Relaxed structures from a DFT study of these cases:
- Cl in place of one Si atom in the top plane of the Si-terminated TaSi2(10-12) surface
- Cl in place of one Si atom 0.4 Å below the Si-terminated TaSi2(10-12) surface
- Cl in place of one Si atom 1.9 Å below the Si-terminated TaSi2(10-12) surface
- Cl in place of one Si atom 4.2 Å below the Si-terminated TaSi2(10-12) surface

They can include metastable forms, forms that only their symmetry keeps from distorting, and reference structures, such as a clean host or a free molecule. Many lattices were held, and may come from another functional. Learned potentials proposed many of the starting structures, and made any amorphous part.

A slab (1 Cl, 51 Si and 24 Ta atoms), relaxed in rev-vdW-DF2 with the first 24 atoms held:
76
Lattice="9.6002 0 0 0 10.607 0 0 0 23.9" pbc="T T F"
Si 1.147 6.573 5.538
Si 5.947 6.573 5.538
Si 3.547 10.157 5.5
Si 8.347 10.157 5.5
Si 2.4 2.47 5.988
Si 7.2 2.47 5.988
Si 3.654 5.536 6.361
Si 8.454 5.536 6.361
Ta 1.2 9.047 6.38
Ta 6 9.047 6.38
Ta 0 1.433 6.81
Ta 4.8 1.433 6.81
Ta 1.2 4.425 7.24
Ta 6 4.425 7.24
Si 3.654 7.937 7.259
Si 8.454 7.937 7.259
Si 2.4 0.395 7.632
Si 7.2 0.395 7.632
Si 3.547 3.315 8.12
Si 8.347 3.315 8.12
Si 1.147 6.899 8.082
Si 5.947 6.899 8.082
Si 0 9.819 8.569
Si 4.8 9.819 8.569
Si 1.254 2.265 8.925
Si 6.052 2.265 8.93
Ta 3.589 5.788 8.984
Ta 8.389 5.786 8.972
Ta 2.391 8.769 9.413
Ta 7.189 8.769 9.412
Ta 3.597 1.166 9.833
Ta 8.4 1.163 9.829
Si 1.248 4.67 9.823
Si 6.037 4.675 9.827
Si 4.791 7.748 10.22
Si 9.595 7.748 10.225
Si 1.135 0.054 10.709
Si 5.939 0.057 10.712
Si 8.345 3.648 10.682
Si 3.543 3.653 10.712
Si 7.183 6.57 11.145
Si 2.379 6.568 11.167
Ta 1.204 2.544 11.541
Si 8.455 9.645 11.547
Ta 5.994 2.542 11.553
Si 3.65 9.64 11.555
Ta 0.002 5.547 11.957
Ta 4.799 5.565 11.981
Si 3.649 1.45 12.443
Si 8.483 1.462 12.438
Ta 1.185 8.509 12.434
Ta 5.979 8.521 12.406
Si 7.189 4.512 12.773
Si 2.368 4.493 12.865
Si 1.158 0.389 13.281
Si 5.956 0.367 13.315
Si 3.524 7.422 13.3
Si 8.334 7.419 13.261
Si 0.005 3.316 13.783
Si 4.822 3.271 13.807
Ta 3.571 9.893 14.135
Ta 8.347 9.897 14.117
Si 1.195 6.377 14.267
Si 6.026 6.437 14.29
Ta 7.199 2.297 14.479
Ta 2.384 2.284 14.557
Ta 3.67 5.263 14.941
Ta 8.384 5.285 14.87
Si 6.009 8.925 15.049
Si 1.18 9.059 15.073
Si 0.127 1.146 15.365
Si 4.915 1.212 15.354
Si 6.055 4.359 15.711
Si 3.954 7.687 15.694
Si 8.762 7.701 15.652
Cl 2.486 3.777 16.57

A slab (1 Cl, 51 Si and 24 Ta atoms), relaxed in rev-vdW-DF2 with the first 24 atoms held:
76
Lattice="9.6002 0 0 0 10.607 0 0 0 23.9" pbc="T T F"
Si 1.147 6.573 5.538
Si 5.947 6.573 5.538
Si 3.547 10.157 5.5
Si 8.347 10.157 5.5
Si 2.4 2.47 5.988
Si 7.2 2.47 5.988
Si 3.654 5.536 6.361
Si 8.454 5.536 6.361
Ta 1.2 9.047 6.38
Ta 6 9.047 6.38
Ta 0 1.433 6.81
Ta 4.8 1.433 6.81
Ta 1.2 4.425 7.24
Ta 6 4.425 7.24
Si 3.654 7.937 7.259
Si 8.454 7.937 7.259
Si 2.4 0.395 7.632
Si 7.2 0.395 7.632
Si 3.547 3.315 8.12
Si 8.347 3.315 8.12
Si 1.147 6.899 8.082
Si 5.947 6.899 8.082
Si 0 9.819 8.569
Si 4.8 9.819 8.569
Si 1.25 2.258 8.932
Si 6.052 2.261 8.929
Ta 3.585 5.79 8.976
Ta 8.384 5.786 8.971
Ta 2.384 8.769 9.41
Ta 7.188 8.773 9.407
Ta 3.593 1.16 9.82
Si 1.239 4.662 9.828
Si 6.042 4.67 9.823
Ta 8.398 1.163 9.856
Si 9.583 7.75 10.21
Si 4.79 7.752 10.212
Si 1.134 0.051 10.748
Si 5.933 0.052 10.722
Si 3.549 3.649 10.687
Si 8.345 3.652 10.689
Si 2.372 6.573 11.143
Si 7.184 6.569 11.148
Ta 6.008 2.536 11.549
Si 3.64 9.635 11.546
Ta 1.209 2.542 11.55
Si 8.438 9.626 11.564
Ta -0.001 5.547 11.986
Ta 4.802 5.571 11.958
Si 3.65 1.43 12.408
Ta 1.173 8.517 12.388
Ta 5.979 8.52 12.403
Si 8.462 1.426 12.482
Si 2.38 4.527 12.774
Si 7.171 4.523 12.772
Si 5.934 0.357 13.349
Si 3.523 7.415 13.258
Si 8.333 7.41 13.277
Si 1.117 0.343 13.498
Si 0.003 3.275 13.782
Si 4.777 3.297 13.765
Ta 3.54 9.879 14.114
Ta 8.336 9.865 14.147
Si 1.178 6.407 14.307
Si 5.975 6.411 14.284
Ta 2.44 2.331 14.444
Ta 7.138 2.332 14.499
Ta 8.383 5.237 14.917
Ta 3.587 5.264 14.906
Si 5.971 8.848 15.039
Si 1.203 8.863 15.02
Si 4.773 1.314 15.328
Si 1.178 4.333 15.701
Si 5.933 4.347 15.711
Si 3.854 7.687 15.674
Si 8.647 7.678 15.691
Cl 8.335 0.877 16.118

A slab (1 Cl, 51 Si and 24 Ta atoms), relaxed in rev-vdW-DF2 with the first 24 atoms held:
76
Lattice="9.6002 0 0 0 10.607 0 0 0 23.9" pbc="T T F"
Si 1.147 6.573 5.538
Si 5.947 6.573 5.538
Si 3.547 10.157 5.5
Si 8.347 10.157 5.5
Si 2.4 2.47 5.988
Si 7.2 2.47 5.988
Si 3.654 5.536 6.361
Si 8.454 5.536 6.361
Ta 1.2 9.047 6.38
Ta 6 9.047 6.38
Ta 0 1.433 6.81
Ta 4.8 1.433 6.81
Ta 1.2 4.425 7.24
Ta 6 4.425 7.24
Si 3.654 7.937 7.259
Si 8.454 7.937 7.259
Si 2.4 0.395 7.632
Si 7.2 0.395 7.632
Si 3.547 3.315 8.12
Si 8.347 3.315 8.12
Si 1.147 6.899 8.082
Si 5.947 6.899 8.082
Si 0 9.819 8.569
Si 4.8 9.819 8.569
Si 1.247 2.264 8.936
Si 6.048 2.265 8.931
Ta 3.604 5.785 8.971
Ta 8.393 5.785 8.979
Ta 2.392 8.771 9.413
Ta 7.189 8.778 9.415
Ta 3.59 1.162 9.828
Ta 8.392 1.154 9.83
Si 1.254 4.674 9.819
Si 6.047 4.671 9.826
Si 4.789 7.754 10.218
Si 9.592 7.757 10.221
Si 1.138 0.061 10.681
Si 5.928 0.054 10.727
Si 8.396 3.621 10.72
Si 3.534 3.659 10.7
Si 2.393 6.565 11.146
Si 7.175 6.57 11.158
Ta 1.226 2.516 11.534
Ta 6.002 2.545 11.554
Si 3.656 9.643 11.565
Si 8.437 9.663 11.573
Ta 9.584 5.6 11.918
Ta 4.805 5.547 11.978
Si 3.669 1.43 12.433
Si 8.467 1.473 12.443
Ta 1.2 8.532 12.421
Ta 5.984 8.512 12.406
Si 2.287 4.473 12.83
Si 7.273 4.473 12.784
Si 1.113 0.441 13.223
Si 3.529 7.416 13.268
Si 8.345 7.441 13.285
Si 5.981 0.362 13.356
Si 4.79 3.287 13.792
Si 1.208 6.351 14.082
Ta 3.53 9.903 14.167
Ta 8.406 9.885 14.158
Si 6.043 6.436 14.265
Ta 2.408 2.316 14.492
Ta 7.167 2.351 14.471
Ta 3.611 5.291 14.911
Ta 8.444 5.266 14.936
Si 1.21 8.71 15.083
Si 6.03 8.97 15.054
Si 4.857 1.327 15.336
Cl 9.484 3.036 15.253
Si 1.017 0.412 15.599
Si 5.961 4.403 15.703
Si 3.965 7.726 15.675
Si 8.646 7.689 15.71
Si 1.334 5.28 16.173

A slab (1 Cl, 51 Si and 24 Ta atoms), relaxed in rev-vdW-DF2 with the first 24 atoms held:
76
Lattice="9.6002 0 0 0 10.607 0 0 0 23.9" pbc="T T F"
Si 1.147 6.573 5.538
Si 5.947 6.573 5.538
Si 3.547 10.157 5.5
Si 8.347 10.157 5.5
Si 2.4 2.47 5.988
Si 7.2 2.47 5.988
Si 3.654 5.536 6.361
Si 8.454 5.536 6.361
Ta 1.2 9.047 6.38
Ta 6 9.047 6.38
Ta 0 1.433 6.81
Ta 4.8 1.433 6.81
Ta 1.2 4.425 7.24
Ta 6 4.425 7.24
Si 3.654 7.937 7.259
Si 8.454 7.937 7.259
Si 2.4 0.395 7.632
Si 7.2 0.395 7.632
Si 3.547 3.315 8.12
Si 8.347 3.315 8.12
Si 1.147 6.899 8.082
Si 5.947 6.899 8.082
Si 0 9.819 8.569
Si 4.8 9.819 8.569
Si 1.244 2.261 8.937
Si 6.045 2.267 8.932
Ta 3.602 5.784 8.972
Ta 8.391 5.787 8.98
Ta 2.392 8.773 9.409
Ta 7.19 8.777 9.412
Ta 3.593 1.162 9.824
Ta 8.389 1.154 9.836
Si 1.255 4.67 9.819
Si 6.048 4.671 9.828
Si 4.788 7.754 10.217
Si 9.591 7.76 10.22
Si 1.137 0.058 10.681
Si 5.933 0.056 10.722
Si 8.387 3.62 10.719
Si 3.529 3.66 10.697
Si 2.393 6.561 11.146
Si 7.169 6.57 11.156
Ta 1.224 2.513 11.534
Ta 6.008 2.548 11.553
Si 3.658 9.644 11.562
Si 8.44 9.67 11.577
Ta 9.577 5.587 11.922
Ta 4.795 5.546 11.987
Si 3.688 1.428 12.423
Ta 1.204 8.533 12.411
Ta 5.983 8.52 12.397
Si 8.479 1.48 12.463
Si 7.265 4.478 12.785
Si 2.293 4.414 12.886
Si 1.112 0.447 13.218
Si 8.348 7.459 13.246
Si 3.53 7.432 13.275
Si 6.012 0.383 13.359
Si 4.808 3.311 13.798
Si 1.265 6.309 13.998
Ta 3.535 9.919 14.167
Ta 8.441 9.869 14.181
Si 6.022 6.458 14.269
Ta 2.457 2.256 14.506
Ta 7.21 2.388 14.492
Ta 3.638 5.335 14.91
Ta 8.4 5.304 14.912
Si 6.021 9.009 15.029
Si 1.219 8.66 15.092
Si 4.898 1.36 15.348
Cl 9.547 3.164 15.405
Si 1.016 0.384 15.603
Si 5.953 4.421 15.705
Si 8.404 7.702 15.68
Si 4.007 7.758 15.685
Si 1.107 6.452 16.3

A slab (1 Cl, 51 Si and 24 Ta atoms), relaxed in rev-vdW-DF2 with the first 24 atoms held:
76
Lattice="9.6002 0 0 0 10.607 0 0 0 23.9" pbc="T T F"
Si 1.147 6.573 5.538
Si 5.947 6.573 5.538
Si 3.547 10.157 5.5
Si 8.347 10.157 5.5
Si 2.4 2.47 5.988
Si 7.2 2.47 5.988
Si 3.654 5.536 6.361
Si 8.454 5.536 6.361
Ta 1.2 9.047 6.38
Ta 6 9.047 6.38
Ta 0 1.433 6.81
Ta 4.8 1.433 6.81
Ta 1.2 4.425 7.24
Ta 6 4.425 7.24
Si 3.654 7.937 7.259
Si 8.454 7.937 7.259
Si 2.4 0.395 7.632
Si 7.2 0.395 7.632
Si 3.547 3.315 8.12
Si 8.347 3.315 8.12
Si 1.147 6.899 8.082
Si 5.947 6.899 8.082
Si 0 9.819 8.569
Si 4.8 9.819 8.569
Si 1.257 2.283 8.92
Si 6.065 2.268 8.934
Ta 3.586 5.785 8.979
Ta 8.363 5.776 8.968
Ta 2.382 8.764 9.425
Ta 7.197 8.77 9.435
Ta 3.61 1.173 9.827
Ta 8.39 1.163 9.84
Si 1.242 4.679 9.826
Si 6.023 4.673 9.833
Si 0.083 7.621 10.134
Si 4.778 7.756 10.211
Si 1.275 0.147 10.661
Si 5.889 0.063 10.715
Si 3.538 3.656 10.701
Si 8.337 3.677 10.686
Si 2.382 6.57 11.168
Si 7.159 6.575 11.155
Cl 8.523 9.654 11.547
Ta 1.173 2.57 11.557
Ta 6 2.552 11.571
Si 3.633 9.642 11.557
Ta 4.789 5.586 11.975
Ta 9.589 5.596 11.97
Si 3.664 1.454 12.443
Ta 1.137 8.542 12.392
Ta 5.901 8.495 12.434
Si 8.453 1.661 12.484
Si 2.359 4.532 12.804
Si 7.162 4.537 12.814
Si 1.166 0.373 13.343
Si 3.484 7.419 13.292
Si 8.262 7.371 13.33
Si 5.939 0.372 13.373
Si 4.78 3.296 13.826
Si 9.591 3.335 13.863
Ta 8.366 9.882 14.031
Ta 3.556 9.876 14.129
Si 1.154 6.443 14.304
Si 5.945 6.432 14.326
Ta 2.363 2.319 14.493
Ta 7.162 2.325 14.545
Ta 3.565 5.271 14.938
Ta 8.368 5.285 14.953
Si 1.169 8.928 15.045
Si 5.996 8.908 15.069
Si 0.024 1.257 15.334
Si 4.809 1.289 15.368
Si 5.938 4.373 15.742
Si 3.887 7.701 15.701
Si 8.706 7.73 15.714
Si 1.16 4.391 15.751
